Relaxed structures: Cmcm YGe3(001) on Fm-3m MgO(100)

1 cell of YGe3(001) on 5 of MgO(100), with [100] along [001]; the film is strained by +4.7% and −0.6% in the plane and −1.1% along its normal. The learned potential PET-MAD placed the film on the substrate, for up to three pairs of terminations. DFT then relaxed up to 6 Å on each side of the interface, with the rest of the substrate held and the rest of the film rigid, and the same atoms of each slab alone.

The interface (18 Ge, 45 Mg, 45 O and 6 Y atoms), relaxed in r2SCAN+rVV10:
114
Lattice="2.9591 2.9591 0 -8.8772 5.9181 0 0 0 43.2" pbc="T T F"
O -1.482 1.479 6.889
O 1.477 1.479 6.889
Mg -2.962 2.959 6.905
Mg -0.003 2.959 6.905
Mg 2.956 2.959 6.905
O -4.441 4.438 6.889
O -1.482 4.438 6.889
Mg -5.921 5.918 6.905
Mg -2.962 5.918 6.905
O -4.441 7.397 6.889
Mg -1.482 1.479 8.993
Mg 1.477 1.479 8.993
O -2.962 2.958 9.012
O -0.003 2.958 9.012
O 2.956 2.958 9.012
Mg -4.441 4.439 8.993
Mg -1.482 4.439 8.993
O -5.921 5.918 9.012
O -2.962 5.918 9.012
Mg -4.441 7.397 8.993
O -1.481 1.479 11.105
O 1.478 1.479 11.105
Mg -2.961 2.959 11.088
Mg -0.002 2.959 11.088
Mg 2.957 2.959 11.088
O -4.44 4.438 11.105
O -1.481 4.438 11.105
Mg -5.92 5.918 11.088
Mg -2.961 5.918 11.088
O -4.44 7.397 11.105
O 0 0 13.188
Mg -1.479 1.479 13.188
Mg 1.48 1.48 13.188
O -2.959 2.959 13.188
O 0 2.959 13.188
Mg -4.439 4.439 13.188
Mg -1.479 4.439 13.188
O -5.918 5.918 13.188
O -2.959 5.918 13.188
Mg -4.439 7.398 13.188
Mg 0 0 15.28
O -1.479 1.479 15.28
O 1.48 1.48 15.28
Mg -2.959 2.959 15.28
Mg 0 2.959 15.28
O -4.439 4.439 15.28
O -1.479 4.439 15.28
Mg -5.918 5.918 15.28
Mg -2.959 5.918 15.28
O -4.439 7.398 15.28
O 0 0 17.372
Mg -1.479 1.479 17.372
Mg 1.48 1.48 17.372
O -2.959 2.959 17.372
O 0 2.959 17.372
Mg -4.439 4.439 17.372
Mg -1.479 4.439 17.372
O -5.918 5.918 17.372
O -2.959 5.918 17.372
Mg -4.439 7.398 17.372
O -1.478 1.48 19.471
O 1.474 1.486 19.473
Mg -2.962 2.962 19.471
Mg 0.002 2.96 19.467
O -4.431 4.432 19.469
O -1.471 4.43 19.476
Mg -8.871 5.914 19.473
Mg -5.915 5.916 19.474
Mg -2.958 5.917 19.477
O -4.441 7.401 19.47
Mg -1.472 1.478 21.527
O -5.913 5.916 21.548
O -0.024 0.027 21.586
O -2.931 2.93 21.585
O 0.003 2.962 21.62
Mg -4.444 4.444 21.578
Mg -1.482 4.439 21.587
O -2.951 5.91 21.558
Mg -7.388 7.391 21.577
Mg -4.431 7.392 21.582
O -1.472 4.424 23.644
O -7.384 7.39 23.594
Mg -3.018 3.012 23.665
Mg 0.024 2.952 23.734
O -4.444 4.442 23.657
Mg -5.903 5.907 23.682
Mg -2.965 5.921 23.717
O -4.427 7.39 23.654
Mg -5.855 8.82 23.728
O -1.496 1.517 24.095
Y -1.51 1.594 26.401
Ge 1.427 1.612 26.458
Ge -1.472 4.75 26.823
Ge -3.342 6.313 26.78
Ge -3.126 3.597 28.432
Ge -5.118 5.093 28.362
Y -5.142 8.141 28.385
Ge 0.51 2.517 28.551
Ge -7.246 7.29 30.434
Y -1.659 1.718 30.465
Ge -3.385 6.627 30.466
Ge -1.755 4.788 30.554
Ge -5.024 5.072 32.244
Ge -3.113 3.493 32.338
Ge 0.477 2.527 32.367
Y -5.118 8.132 32.368
Ge -1.774 4.718 34.301
Ge -7.286 7.372 34.301
Y -1.64 1.681 34.443
Ge -3.262 6.721 34.405
Ge -3.431 3.477 35.96
Ge -5.011 5.292 36.095
Y -5.148 8.233 36.237
Ge 0.724 2.332 36.427

The strained slab of Cmcm YGe3(001) alone (18 Ge and 6 Y atoms), relaxed in r2SCAN+rVV10:
24
Lattice="2.9591 2.9591 0 -8.8772 5.9181 0 0 0 23.04" pbc="T T F"
Ge 1.573 1.584 6.55
Y -1.396 1.607 6.664
Ge -1.393 4.711 6.835
Ge -3.204 6.291 6.923
Ge -3.005 3.51 8.507
Ge -4.957 5.061 8.519
Y -4.999 8.101 8.507
Ge 0.64 2.493 8.644
Ge -7.119 7.257 10.539
Y -1.536 1.69 10.573
Ge -3.265 6.571 10.572
Ge -1.621 4.754 10.685
Ge -4.908 5.035 12.349
Ge -2.997 3.456 12.443
Ge 0.593 2.491 12.473
Y -5.001 8.096 12.473
Ge -1.658 4.681 14.407
Ge -7.17 7.336 14.406
Y -1.524 1.644 14.548
Ge -3.146 6.684 14.511
Ge -3.315 3.441 16.065
Ge -4.895 5.256 16.2
Y -5.032 8.196 16.343
Ge 0.84 2.295 16.533
